Relaxed point defects in Ba2MgS3 (Pnma)

Each is one defect in a periodic cell, named by the atoms that it adds and removes. Nearby atoms may have rearranged, and its site needn't be the most stable one. Unless it was free, the lattice is the bulk crystal's, which may come from another functional.

La in place of one Ba atom (Ba23LaMg12S36, charge +1), relaxed in r2SCAN:
72
Lattice="-8.9257 -4.3355 0 -8.9257 8.671 0 0 -4.3355 -17.254" pbc="T T T"
Ba -2.081 -3.243 -16.474
Ba -11.005 1.088 -16.476
Ba -10.985 -3.25 -16.437
S -7.771 -7.584 -16.009
S -7.768 -3.256 -15.998
S -7.766 1.075 -16.007
S -4.429 -5.418 -15.574
S -13.354 -1.097 -15.59
S -4.432 -1.073 -15.571
Mg -5.555 -3.25 -14.998
Mg -14.481 1.081 -15.02
Mg -5.561 1.085 -14.99
Ba -8.18 3.253 -13.556
Ba -8.172 -5.423 -13.545
Ba -8.166 -1.084 -13.54
S -10.487 -3.252 -13.267
S -1.57 -3.245 -13.277
S -10.486 1.078 -13.292
S -6.026 -3.254 -12.593
S -14.949 1.081 -12.618
S -6.03 1.091 -12.587
Ba -12.633 -1.083 -12.349
Ba -3.715 -1.083 -12.318
Ba -12.629 3.247 -12.347
Mg -1.1 -3.258 -10.873
Mg -10.007 -3.244 -10.868
Mg -10.001 1.079 -10.895
S -8.892 -5.424 -10.31
S -8.864 -1.081 -10.301
S -8.878 3.25 -10.319
S -3.31 -3.275 -9.864
S -12.221 -3.224 -9.862
S -12.213 1.069 -9.896
Ba -15.462 1.087 -9.458
Ba -6.529 -3.285 -9.396
Ba -6.522 1.125 -9.393
Ba -11.264 -1.067 -7.858
Ba -2.382 -1.084 -7.855
Ba -11.292 3.224 -7.863
S -5.611 -1.081 -7.384
S -14.527 3.109 -7.272
S -5.575 3.405 -7.275
S -8.913 -3.271 -6.877
S -8.889 1.115 -6.884
S -9.022 5.407 -6.916
Mg -7.804 -1.084 -6.375
Mg -16.772 3.194 -6.377
Mg -7.818 3.308 -6.382
Ba -5.229 -3.253 -4.936
La -14.138 1.083 -4.871
Ba -5.217 1.091 -4.936
S -2.896 -1.076 -4.676
S -11.916 -0.944 -4.674
S -11.943 3.109 -4.675
S -7.355 -1.086 -3.967
S -16.197 3.102 -3.991
S -7.255 3.399 -3.992
Ba -9.683 -3.245 -3.711
Ba -9.641 1.098 -3.701
Ba -9.725 5.405 -3.706
Mg -12.323 -1.073 -2.256
Mg -3.371 -1.078 -2.269
Mg -12.328 3.237 -2.253
S -13.518 1.081 -1.857
S -4.497 1.09 -1.744
S -13.415 5.418 -1.745
S -10.112 -1.058 -1.286
S -10.106 3.232 -1.292
S -10.078 7.595 -1.289
Ba -6.838 -1.085 -0.777
Ba -15.786 3.248 -0.772
Ba -6.856 3.244 -0.772

La in place of one Ba atom (Ba23LaMg12S36, charge -1), relaxed in r2SCAN:
72
Lattice="-8.9257 -4.3355 0 -8.9257 8.671 0 0 -4.3355 -17.254" pbc="T T T"
Ba -10.988 -3.241 -16.456
Ba -2.082 -3.24 -16.487
Ba -11.008 1.098 -16.491
S -7.776 -7.579 -15.992
S -7.775 -3.247 -15.984
S -7.776 1.084 -15.989
S -13.364 -1.09 -15.557
S -4.437 -5.412 -15.54
S -4.438 -1.066 -15.543
Mg -5.561 -3.242 -14.991
Mg -14.488 1.088 -15.007
Mg -5.569 1.091 -14.983
Ba -8.185 -5.416 -13.537
Ba -8.18 -1.081 -13.532
Ba -8.194 3.261 -13.545
S -10.501 -3.247 -13.269
S -1.582 -3.239 -13.274
S -10.497 1.083 -13.289
S -6.038 -3.247 -12.584
S -14.962 1.086 -12.603
S -6.044 1.098 -12.58
Ba -12.639 -1.077 -12.298
Ba -3.724 -1.076 -12.276
Ba -12.638 3.252 -12.299
Mg -1.105 -3.251 -10.861
Mg -10.019 -3.238 -10.859
Mg -10.013 1.082 -10.88
S -8.907 -5.415 -10.323
S -8.878 -1.076 -10.312
S -8.898 3.252 -10.33
S -3.319 -3.261 -9.873
S -12.234 -3.224 -9.87
S -12.227 1.079 -9.896
Ba -15.465 1.092 -9.407
Ba -6.524 1.132 -9.351
Ba -6.532 -3.28 -9.347
Ba -11.255 -1.06 -7.815
Ba -2.376 -1.075 -7.81
Ba -11.281 3.234 -7.815
S -5.605 -1.072 -7.347
S -14.52 3.123 -7.252
S -5.578 3.397 -7.25
S -8.904 -3.257 -6.885
S -8.886 1.119 -6.893
S -9.008 5.424 -6.931
Mg -7.802 -1.072 -6.34
Mg -16.763 3.202 -6.35
Mg -7.823 3.321 -6.349
Ba -5.215 -3.268 -4.913
La -14.101 1.093 -4.861
Ba -5.201 1.121 -4.909
S -2.896 -1.065 -4.665
S -11.878 -0.959 -4.667
S -11.919 3.142 -4.668
S -16.229 3.128 -3.973
S -7.269 3.397 -3.976
S -7.338 -1.072 -3.948
Ba -9.655 -3.241 -3.74
Ba -9.633 1.119 -3.736
Ba -9.706 5.402 -3.744
Mg -12.312 -1.068 -2.274
Mg -3.368 -1.07 -2.28
Mg -12.316 3.255 -2.269
S -13.502 1.095 -1.828
S -4.489 1.102 -1.707
S -13.414 5.428 -1.71
S -10.112 -1.051 -1.277
S -10.108 3.243 -1.276
S -10.082 7.6 -1.28
Ba -6.839 -1.076 -0.806
Ba -15.78 3.258 -0.803
Ba -6.846 3.253 -0.8

La in place of one Ba atom (Ba23LaMg12S36, atomic moments summing to 0.3 μB), relaxed in r2SCAN:
72
Lattice="-8.9257 -4.3355 0 -8.9257 8.671 0 0 -4.3355 -17.254" pbc="T T T"
Ba -10.983 -3.252 -16.451
Ba -2.076 -3.245 -16.485
Ba -11.001 1.09 -16.489
S -7.774 -7.584 -16.009
S -7.769 -3.256 -15.999
S -7.772 1.075 -15.999
S -4.429 -5.419 -15.56
S -13.354 -1.095 -15.575
S -4.432 -1.076 -15.557
Mg -5.558 -3.252 -14.999
Mg -14.486 1.082 -15.02
Mg -5.562 1.085 -14.996
Ba -8.167 -5.423 -13.552
Ba -8.174 3.259 -13.565
Ba -8.165 -1.091 -13.547
S -10.486 -3.253 -13.274
S -1.572 -3.248 -13.275
S -10.481 1.08 -13.292
S -6.024 -3.251 -12.591
S -14.95 1.078 -12.616
S -6.035 1.09 -12.592
Ba -12.631 -1.085 -12.325
Ba -3.714 -1.078 -12.302
Ba -12.637 3.243 -12.328
Mg -1.098 -3.256 -10.867
Mg -10.014 -3.243 -10.867
Mg -10.006 1.075 -10.888
S -8.894 -5.42 -10.328
S -8.863 -1.084 -10.318
S -8.884 3.246 -10.341
S -3.314 -3.272 -9.88
S -12.228 -3.23 -9.871
S -12.222 1.073 -9.906
Ba -6.525 -3.287 -9.377
Ba -15.459 1.084 -9.438
Ba -6.519 1.128 -9.374
Ba -11.264 -1.061 -7.845
Ba -2.38 -1.085 -7.835
Ba -11.289 3.221 -7.842
S -5.61 -1.083 -7.381
S -14.531 3.116 -7.27
S -5.58 3.397 -7.267
S -8.91 -3.262 -6.891
S -8.893 1.11 -6.9
S -9.018 5.41 -6.935
Mg -7.798 -1.079 -6.358
Mg -16.776 3.195 -6.372
Mg -7.825 3.307 -6.373
Ba -5.222 -3.261 -4.925
La -14.112 1.087 -4.864
Ba -5.219 1.096 -4.929
S -2.899 -1.072 -4.674
S -11.897 -0.967 -4.675
S -11.93 3.129 -4.675
S -7.354 -1.086 -3.954
S -16.22 3.114 -3.99
S -7.267 3.396 -3.991
Ba -9.671 -3.252 -3.736
Ba -9.642 1.105 -3.733
Ba -9.721 5.401 -3.738
Mg -12.319 -1.071 -2.269
Mg -3.373 -1.079 -2.279
Mg -12.325 3.238 -2.265
S -13.517 1.083 -1.836
S -4.495 1.093 -1.725
S -13.416 5.416 -1.725
S -10.113 -1.059 -1.286
S -10.111 3.233 -1.286
S -10.084 7.593 -1.287
Ba -6.84 -1.087 -0.795
Ba -15.789 3.245 -0.79
Ba -6.855 3.25 -0.789

One S vacancy (Ba24Mg12S35, charge +2), relaxed in r2SCAN:
71
Lattice="-8.9257 -4.3355 0 -8.9257 8.671 0 0 -4.3355 -17.254" pbc="T T T"
Ba -11.007 -3.247 -16.47
Ba -2.088 -3.234 -16.472
Ba -10.822 1.067 -16.401
Mg -14.231 1.089 -16.08
S -7.684 -7.592 -15.975
S -7.769 -3.239 -15.99
S -7.72 1.072 -15.972
S -4.373 -5.424 -15.467
S -4.422 -1.083 -15.511
S -13.288 -1.062 -15.438
Mg -5.541 -3.255 -15.031
Mg -5.509 1.096 -15
Ba -8.156 -5.364 -13.662
Ba -8.148 3.202 -13.624
Ba -8.094 -1.088 -13.514
S -10.419 -3.288 -13.273
S -1.463 -3.237 -13.291
S -10.418 1.099 -13.268
S -5.978 -3.329 -12.607
S -5.968 1.172 -12.585
Ba -12.474 3.341 -12.367
Ba -12.439 -1.177 -12.33
Ba -3.683 -1.093 -12.322
Mg -1.04 -3.225 -10.862
Mg -10.009 1.103 -10.856
Mg -9.947 -3.313 -10.842
S -8.725 -5.466 -10.421
S -8.821 3.278 -10.4
S -8.913 -1.082 -10.338
S -12.342 1.102 -10.022
S -12.177 -3.304 -9.885
S -3.253 -3.247 -9.889
Ba -6.499 -3.249 -9.404
Ba -6.524 1.075 -9.399
Ba -15.519 1.077 -9.182
Ba -11.353 -1.09 -7.848
Ba -2.435 -1.103 -7.771
Ba -11.357 3.247 -7.815
S -5.647 -1.088 -7.355
S -5.637 3.218 -7.333
S -14.56 3.276 -7.326
S -9.028 1.091 -6.955
S -9.014 -3.264 -6.94
S -8.971 5.408 -6.91
Mg -7.869 -5.401 -6.363
Mg -7.883 -1.084 -6.405
Mg -7.858 3.215 -6.344
Ba -5.293 -3.242 -4.903
Ba -14.186 1.084 -4.881
Ba -5.251 1.065 -4.893
S -11.876 -1.086 -4.646
S -2.978 -1.141 -4.555
S -11.909 3.301 -4.579
S -7.44 -1.082 -3.998
S -16.345 3.262 -3.968
S -7.396 3.23 -3.95
Ba -9.755 -3.256 -3.707
Ba -9.754 1.097 -3.713
Ba -9.707 5.405 -3.695
Mg -12.344 -1.084 -2.243
Mg -12.342 3.257 -2.163
Mg -3.431 -1.093 -2.147
S -13.466 1.089 -1.66
S -4.541 1.081 -1.655
S -13.537 5.416 -1.396
S -10.136 -1.077 -1.253
S -10.105 3.264 -1.235
S -10.127 7.575 -1.216
Ba -7.019 -0.986 -0.89
Ba -15.919 3.154 -0.875
Ba -6.855 3.244 -0.785

One S vacancy (Ba24Mg12S35, charge +1, atomic moments summing to 0.2 μB), relaxed in r2SCAN:
71
Lattice="-8.9257 -4.3355 0 -8.9257 8.671 0 0 -4.3355 -17.254" pbc="T T T"
Ba -2.07 -3.235 -16.462
Ba -10.984 -3.256 -16.449
Ba -10.825 1.081 -16.391
S -7.713 -7.591 -16.017
S -7.76 -3.255 -15.979
S -7.716 1.08 -15.97
Mg -14.262 1.086 -15.925
S -4.358 -5.396 -15.52
S -13.274 -1.1 -15.5
S -4.405 -1.089 -15.534
Mg -5.534 -3.248 -15.023
Mg -5.504 1.079 -15.001
Ba -8.101 -5.435 -13.592
Ba -8.077 3.272 -13.56
Ba -8.118 -1.09 -13.512
S -10.434 -3.273 -13.274
S -1.495 -3.263 -13.288
S -10.406 1.108 -13.258
S -5.983 -3.291 -12.608
S -5.968 1.118 -12.593
Ba -12.563 3.258 -12.363
Ba -12.537 -1.099 -12.336
Ba -3.662 -1.095 -12.326
Mg -9.984 -3.275 -10.857
Mg -9.989 5.418 -10.87
Mg -9.997 1.097 -10.848
S -8.834 -5.439 -10.358
S -8.886 -1.084 -10.322
S -8.85 3.259 -10.341
S -12.206 -3.27 -9.885
S -3.281 -3.265 -9.89
S -12.273 1.093 -9.945
Ba -6.518 -3.253 -9.419
Ba -6.519 1.082 -9.41
Ba -15.486 1.085 -9.318
Ba -11.345 -1.087 -7.846
Ba -2.421 -1.101 -7.814
Ba -11.343 3.249 -7.824
S -5.647 -1.09 -7.363
S -5.638 3.241 -7.356
S -14.562 3.266 -7.35
S -9.007 -3.262 -6.924
S -9.008 1.092 -6.93
S -8.981 5.414 -6.914
Mg -7.864 -5.414 -6.384
Mg -7.877 -1.084 -6.402
Mg -7.853 3.237 -6.367
Ba -5.289 -3.248 -4.918
Ba -14.182 1.087 -4.903
Ba -5.254 1.072 -4.909
S -11.872 -1.084 -4.651
S -2.98 -1.138 -4.568
S -11.908 3.299 -4.572
S -7.428 -1.085 -3.992
S -7.394 3.24 -3.96
S -16.34 3.259 -3.978
Ba -9.751 -3.259 -3.71
Ba -9.747 1.1 -3.711
Ba -9.709 5.407 -3.701
Mg -12.341 -1.082 -2.246
Mg -3.432 -1.1 -2.152
Mg -12.339 3.26 -2.149
S -13.465 1.084 -1.678
S -4.539 1.085 -1.678
S -13.527 5.416 -1.389
S -10.13 -1.076 -1.262
S -10.097 3.264 -1.228
S -10.123 7.575 -1.23
Ba -6.993 -1 -0.874
Ba -15.898 3.163 -0.866
Ba -6.853 3.242 -0.779

One Ba vacancy (Ba23Mg12S36, charge -2), loosely relaxed in r2SCAN:
71
Lattice="-8.9257 -4.3355 0 -8.9257 8.671 0 0 -4.3355 -17.254" pbc="T T T"
Ba -11.009 -3.253 -16.453
Ba -11.002 1.087 -16.455
Ba -2.067 -3.242 -16.444
S -7.774 -7.583 -16.062
S -7.75 -3.264 -16.001
S -7.753 1.074 -16.016
S -4.404 -5.41 -15.607
S -13.361 -1.091 -15.611
S -4.421 -1.09 -15.544
Mg -14.487 1.095 -15.05
Mg -5.535 -3.27 -15.001
Mg -5.545 1.087 -15.007
Ba -8.174 -5.426 -13.494
Ba -8.157 -1.096 -13.543
Ba -8.156 3.264 -13.51
S -1.553 -3.267 -13.267
S -10.53 -3.2 -13.314
S -10.485 1.046 -13.326
S -14.948 1.111 -12.708
S -5.995 -3.258 -12.611
S -6.021 1.065 -12.621
Ba -3.666 -1.092 -12.279
Ba -12.725 -1.023 -12.295
Ba -12.636 3.196 -12.254
Mg -10.055 -3.193 -10.9
Mg -10.004 1.043 -10.895
Mg -9.908 5.406 -10.817
S -9.026 -5.332 -10.37
S -8.837 -1.101 -10.352
S -8.947 3.183 -10.38
S -3.265 -3.265 -9.884
S -12.26 -3.208 -9.889
S -12.165 1.034 -9.903
Ba -6.551 -3.413 -9.411
Ba -6.553 1.248 -9.404
Ba -11.358 -1.063 -7.851
Ba -2.385 -1.079 -7.867
Ba -11.334 3.209 -7.875
S -5.645 -1.086 -7.423
S -5.577 3.225 -7.276
S -14.498 3.28 -7.289
S -8.961 -3.269 -6.908
S -8.95 1.098 -6.897
S -9.09 5.421 -6.832
Mg -7.834 -1.088 -6.411
Mg -16.734 3.182 -6.429
Mg -7.816 3.324 -6.424
Ba -5.218 -3.268 -4.955
Ba -14.133 1.083 -4.976
Ba -5.235 1.099 -4.95
S -11.792 -1.084 -4.635
S -2.916 -1.067 -4.64
S -11.815 3.233 -4.615
S -7.365 -1.09 -3.98
S -16.298 3.237 -3.966
S -7.372 3.271 -3.955
Ba -9.67 -3.262 -3.722
Ba -9.665 1.095 -3.718
Ba -9.695 5.42 -3.704
Mg -12.284 -1.082 -2.255
Mg -3.376 -1.074 -2.245
Mg -12.294 3.239 -2.235
S -13.42 1.071 -1.7
S -4.498 1.096 -1.699
S -13.418 5.42 -1.699
S -10.081 -1.077 -1.244
S -10.086 3.245 -1.226
S -10.096 7.598 -1.241
Ba -6.847 -1.079 -0.805
Ba -15.773 3.234 -0.806
Ba -6.838 3.245 -0.794

One Ba vacancy (Ba23Mg12S36, charge -1, atomic moments summing to 0.6 μB), relaxed in r2SCAN:
71
Lattice="-8.9257 -4.3355 0 -8.9257 8.671 0 0 -4.3355 -17.254" pbc="T T T"
Ba -11.004 -3.252 -16.457
Ba -10.997 1.084 -16.467
Ba -2.064 -3.241 -16.445
S -7.771 -7.587 -16.043
S -7.75 -3.265 -16
S -7.756 1.077 -16.008
S -4.399 -5.412 -15.603
S -13.361 -1.09 -15.608
S -4.419 -1.091 -15.546
Mg -5.535 -3.269 -15.001
Mg -14.48 1.097 -15.047
Mg -5.544 1.083 -15.008
Ba -8.159 -1.104 -13.555
Ba -8.174 -5.422 -13.5
Ba -8.16 3.268 -13.528
S -1.548 -3.267 -13.256
S -10.529 -3.204 -13.307
S -10.485 1.052 -13.323
S -14.942 1.105 -12.692
S -5.999 -3.256 -12.606
S -6.03 1.071 -12.616
Ba -3.67 -1.093 -12.282
Ba -12.715 -1.037 -12.311
Ba -12.638 3.214 -12.278
Mg -10.058 -3.195 -10.898
Mg -9.993 1.024 -10.917
Mg -9.909 5.417 -10.813
S -9.02 -5.329 -10.357
S -8.973 3.17 -10.357
S -8.838 -1.099 -10.334
S -3.266 -3.277 -9.881
S -12.263 -3.197 -9.884
S -12.164 1.055 -9.894
Ba -6.56 -3.401 -9.415
Ba -6.55 1.214 -9.405
Ba -2.393 -1.076 -7.866
Ba -11.32 -1.081 -7.837
Ba -11.322 3.233 -7.845
S -5.639 -1.088 -7.414
S -14.493 3.26 -7.277
S -5.568 3.259 -7.283
S -8.954 -3.27 -6.915
S -8.944 1.1 -6.908
S -9.097 5.42 -6.845
Mg -7.833 -1.089 -6.41
Mg -16.754 3.177 -6.442
Mg -7.83 3.33 -6.438
Ba -5.223 -3.251 -4.945
Ba -14.135 1.085 -4.935
Ba -5.234 1.082 -4.939
S -11.809 -1.089 -4.64
S -2.92 -1.072 -4.639
S -11.83 3.239 -4.617
S -7.367 -1.089 -3.984
S -16.288 3.241 -3.989
S -7.363 3.265 -3.983
Ba -9.672 -3.264 -3.724
Ba -9.669 1.093 -3.721
Ba -9.691 5.422 -3.709
Mg -12.29 -1.086 -2.248
Mg -3.374 -1.072 -2.24
Mg -12.298 3.24 -2.228
S -13.425 1.072 -1.7
S -4.506 1.094 -1.704
S -13.42 5.421 -1.707
S -10.081 -1.08 -1.257
S -10.086 7.599 -1.252
S -10.078 3.245 -1.248
Ba -6.851 -1.084 -0.798
Ba -15.776 3.239 -0.802
Ba -6.841 3.246 -0.788

One Mg vacancy (Ba24Mg11S36, charge -1, atomic moments summing to 0.6 μB), relaxed in r2SCAN:
71
Lattice="-8.9257 -4.3355 0 -8.9257 8.671 0 0 -4.3355 -17.254" pbc="T T T"
Ba -11 -3.262 -16.458
Ba -2.115 -3.249 -16.437
Ba -11.299 1.078 -16.402
S -7.759 -3.228 -16.004
S -7.785 1.051 -15.995
S -7.808 -7.578 -15.944
S -4.397 -5.232 -15.592
S -13.307 -1.285 -15.598
S -4.409 -1.082 -15.558
Mg -5.542 -3.196 -15.006
Mg -5.555 1.032 -15.015
Ba -8.105 -5.423 -13.559
Ba -8.198 -1.078 -13.57
Ba -8.115 3.244 -13.579
S -10.468 -3.267 -13.276
S -1.537 -3.252 -13.27
S -10.485 1.098 -13.288
S -6.04 -3.21 -12.588
S -6.034 1.046 -12.589
Ba -12.679 -1.072 -12.463
S -15.035 1.078 -12.519
Ba -12.679 3.238 -12.457
Ba -3.689 -1.091 -12.339
Mg -10.023 -3.245 -10.889
Mg -10.045 1.088 -10.894
Mg -10.019 5.401 -10.888
S -8.909 -5.419 -10.317
S -8.902 -1.076 -10.326
S -8.901 3.235 -10.31
S -3.307 -3.268 -9.889
S -12.234 -3.247 -9.895
S -12.268 1.077 -9.916
Ba -6.547 -3.256 -9.425
Ba -15.504 1.086 -9.386
Ba -6.545 1.088 -9.433
Ba -11.305 -1.086 -7.866
Ba -2.375 -1.089 -7.858
Ba -11.313 3.238 -7.861
S -5.627 -1.083 -7.384
S -5.627 3.246 -7.374
S -14.555 3.258 -7.364
S -8.949 -3.254 -6.911
S -8.957 1.08 -6.918
S -8.959 5.421 -6.907
Mg -7.828 -1.086 -6.361
Mg -7.837 3.248 -6.371
Mg -16.756 3.252 -6.343
Ba -5.207 -3.25 -4.923
Ba -14.135 1.078 -4.926
Ba -5.204 1.083 -4.931
S -11.796 -1.09 -4.681
S -2.878 -1.085 -4.661
S -11.808 3.249 -4.67
S -7.339 -1.083 -3.961
S -7.358 3.248 -3.975
S -16.264 3.246 -3.942
Ba -9.65 -3.26 -3.679
Ba -9.665 1.08 -3.683
Ba -9.669 5.422 -3.658
Mg -12.27 -1.093 -2.27
Mg -3.348 -1.065 -2.251
Mg -12.288 3.234 -2.261
S -13.408 1.059 -1.762
S -4.491 1.099 -1.762
S -13.408 5.422 -1.744
S -10.059 -1.102 -1.269
S -10.102 3.274 -1.242
S -10.085 7.579 -1.215
Ba -6.857 3.258 -0.793
Ba -6.748 -1.088 -0.696
Ba -15.686 3.243 -0.672

One interstitial S atom (Ba24Mg12S37, charge -2), loosely relaxed in r2SCAN:
73
Lattice="-8.9257 -4.3355 0 -8.9257 8.671 0 0 -4.3355 -17.254" pbc="T T T"
Ba -2.129 -3.378 -16.546
Ba -11.062 -3.193 -16.542
Ba -11.007 1.088 -16.448
S -7.789 -3.27 -16.061
S -7.732 -7.693 -16.029
S -7.845 1.166 -16.021
S -13.351 -1.078 -15.555
S -4.874 -1.051 -15.635
S -4.476 -5.465 -15.543
S -10.607 -5.459 -14.965
Mg -5.627 -3.283 -15.02
Mg -14.51 1.044 -14.983
Mg -5.632 1.146 -15.002
Ba -8.049 -1.068 -13.58
Ba -8.176 -5.425 -13.486
Ba -8.136 3.219 -13.513
S -10.443 1.066 -13.227
S -1.481 -3.6 -13.039
S -10.345 -2.925 -13.049
S -5.946 -3.236 -12.592
Ba -3.47 -1.088 -12.599
S -14.944 1.032 -12.571
S -5.95 1.093 -12.578
Ba -12.604 -1.082 -12.296
Ba -12.65 3.207 -12.296
Mg -9.952 1.06 -10.831
Mg -9.943 -3.179 -10.745
Mg -9.975 5.318 -10.737
S -8.881 -5.44 -10.246
S -8.763 -1.04 -10.161
S -8.786 3.176 -10.163
S -12.181 -3.254 -9.819
S -3.281 -3.298 -9.802
S -12.182 1.064 -9.841
Ba -6.462 -3.25 -9.467
Ba -15.432 1.064 -9.432
Ba -6.436 1.069 -9.446
Ba -2.367 -1.104 -7.859
Ba -11.28 -1.094 -7.822
Ba -11.275 3.215 -7.82
S -5.596 -1.105 -7.381
S -14.531 3.241 -7.396
S -5.594 3.246 -7.382
S -8.934 -3.265 -6.934
S -8.937 1.062 -6.879
S -8.924 5.403 -6.935
Mg -7.807 -1.102 -6.402
Mg -16.741 3.242 -6.417
Mg -7.807 3.228 -6.411
Ba -5.21 -3.261 -4.953
Ba -14.143 1.071 -4.961
Ba -5.221 1.058 -4.952
S -11.833 -1.097 -4.702
S -2.891 -1.106 -4.705
S -11.823 3.233 -4.695
S -7.341 -1.114 -3.992
S -16.265 3.24 -4.016
S -7.329 3.243 -4.007
Ba -9.657 5.399 -3.759
Ba -9.672 -3.272 -3.741
Ba -9.654 1.073 -3.712
Mg -12.317 -1.113 -2.298
Mg -3.376 -1.118 -2.303
Mg -12.29 3.262 -2.293
S -4.508 1.045 -1.774
S -13.418 1.088 -1.787
S -13.438 5.405 -1.75
S -10.096 -1.117 -1.405
S -10.066 7.493 -1.374
S -10.075 3.329 -1.339
Ba -15.777 3.239 -0.817
Ba -6.897 3.255 -0.768
Ba -6.917 -1.127 -0.747

One interstitial S atom (Ba24Mg12S37, charge -1, atomic moments summing to 0.6 μB), loosely relaxed in r2SCAN:
73
Lattice="-8.9257 -4.3355 0 -8.9257 8.671 0 0 -4.3355 -17.254" pbc="T T T"
Ba -2.146 -3.396 -16.653
Ba -11.003 1.053 -16.461
Ba -11.009 -3.334 -16.409
S -7.736 -7.666 -16.022
S -7.783 -3.288 -16.015
S -7.83 1.138 -16.015
S -4.76 -1.041 -15.711
S -13.341 -1.092 -15.555
S -4.462 -5.44 -15.533
Mg -5.582 -3.236 -15.024
Mg -14.486 1.049 -15.015
Mg -5.604 1.121 -15.032
S -10.655 -5.738 -14.599
Ba -8.087 -1.046 -13.575
Ba -8.117 3.219 -13.556
Ba -8.023 -5.381 -13.488
S -1.48 -3.527 -13.164
S -10.397 -2.934 -13.163
S -10.458 1.104 -13.25
S -5.935 -3.182 -12.592
S -14.928 1.048 -12.592
S -5.969 1.102 -12.601
Ba -3.605 -1.035 -12.368
Ba -12.614 -1.062 -12.315
Ba -12.647 3.224 -12.313
Mg -9.968 1.086 -10.857
Mg -9.969 -3.166 -10.826
Mg -9.967 5.383 -10.793
S -8.887 -5.406 -10.325
S -8.82 3.229 -10.257
S -8.796 -1.038 -10.244
S -3.271 -3.264 -9.858
S -12.191 -3.236 -9.85
S -12.191 1.085 -9.866
Ba -6.493 -3.237 -9.437
Ba -15.432 1.079 -9.425
Ba -6.484 1.083 -9.438
Ba -2.361 -1.084 -7.857
Ba -11.279 -1.076 -7.834
Ba -11.282 3.235 -7.83
S -5.597 -1.088 -7.385
S -14.53 3.251 -7.395
S -5.599 3.251 -7.385
S -8.933 -3.26 -6.937
S -8.937 1.075 -6.908
S -8.93 5.408 -6.946
Mg -7.81 -1.093 -6.397
Mg -16.74 3.242 -6.404
Mg -7.81 3.236 -6.398
Ba -5.207 -3.271 -4.945
Ba -14.135 1.071 -4.94
Ba -5.209 1.063 -4.945
S -11.821 -1.101 -4.692
S -2.883 -1.119 -4.71
S -11.814 3.227 -4.67
S -7.345 -1.114 -3.988
S -16.278 3.236 -4.007
S -7.344 3.232 -3.994
Ba -9.682 -3.275 -3.733
Ba -9.664 1.058 -3.705
Ba -9.664 5.378 -3.735
Mg -12.315 -1.104 -2.287
Mg -3.368 -1.139 -2.315
Mg -12.294 3.221 -2.258
S -4.494 1.033 -1.771
S -13.436 1.064 -1.757
S -13.427 5.392 -1.739
S -10.065 7.472 -1.358
S -10.098 -1.118 -1.33
S -10.097 3.22 -1.261
Ba -6.874 -1.124 -0.755
Ba -15.772 3.23 -0.815
Ba -6.902 3.242 -0.775

One interstitial Ba atom (Ba25Mg12S36, charge +2), loosely relaxed in r2SCAN:
73
Lattice="-8.9257 -4.3355 0 -8.9257 8.671 0 0 -4.3355 -17.254" pbc="T T T"
Ba -2.422 -3.63 -16.764
Ba -11.407 -2.909 -16.791
Ba -10.997 1.06 -16.453
S -7.815 -7.574 -15.962
S -7.755 -3.28 -15.964
S -7.768 1.027 -16.011
S -4.331 -1.101 -15.554
S -4.504 -5.456 -15.466
S -13.465 -1.079 -15.524
Ba -9.9 -5.404 -15.36
Mg -5.594 1.031 -14.956
Mg -14.527 1.066 -14.955
Mg -5.554 -3.236 -14.934
Ba -8.178 -1.105 -13.514
Ba -8.16 3.217 -13.53
S -10.471 1.053 -13.29
S -10.39 -3.331 -13.212
S -1.469 -3.186 -13.225
Ba -7.751 -5.434 -12.947
S -6.018 1.056 -12.578
S -5.901 -3.168 -12.523
S -14.825 0.973 -12.523
Ba -12.57 -1.147 -12.288
Ba -12.507 3.24 -12.26
Ba -3.691 -1.06 -12.187
Mg -9.987 1.048 -10.864
Mg -9.982 -3.259 -10.766
Mg -9.979 5.41 -10.777
S -8.88 3.229 -10.351
S -8.862 -1.102 -10.32
S -8.857 -5.431 -10.146
S -12.192 1.044 -9.88
S -12.206 -3.263 -9.841
S -3.272 -3.258 -9.848
Ba -6.539 1.075 -9.402
Ba -6.49 -3.225 -9.335
Ba -15.397 1.026 -9.344
Ba -11.288 -1.094 -7.812
Ba -2.375 -1.101 -7.795
Ba -11.278 3.218 -7.847
S -5.616 -1.067 -7.36
S -14.522 3.239 -7.388
S -5.591 3.207 -7.36
S -8.905 5.386 -6.963
S -8.932 -3.256 -6.918
S -8.946 1.071 -6.927
Mg -7.83 -1.084 -6.372
Mg -16.74 3.233 -6.411
Mg -7.809 3.219 -6.381
Ba -5.247 -3.262 -4.993
Ba -14.145 1.069 -4.985
Ba -5.215 1.063 -4.968
S -11.811 -1.105 -4.659
S -2.892 -1.118 -4.718
S -11.827 3.254 -4.738
S -7.383 -1.092 -3.955
S -16.27 3.241 -3.994
S -7.334 3.22 -3.972
Ba -9.673 -3.285 -3.754
Ba -9.687 1.087 -3.757
Ba -9.632 5.398 -3.822
Mg -3.392 -1.196 -2.387
Mg -12.347 3.324 -2.407
Mg -12.355 -1.098 -2.314
S -4.519 1.016 -1.769
S -13.48 1.113 -1.79
S -13.487 5.404 -1.718
S -10.126 3.337 -1.367
S -10.107 7.46 -1.354
S -10.205 -1.089 -1.173
Ba -6.804 -1.112 -0.849
Ba -15.823 3.233 -0.812
Ba -6.905 3.225 -0.83
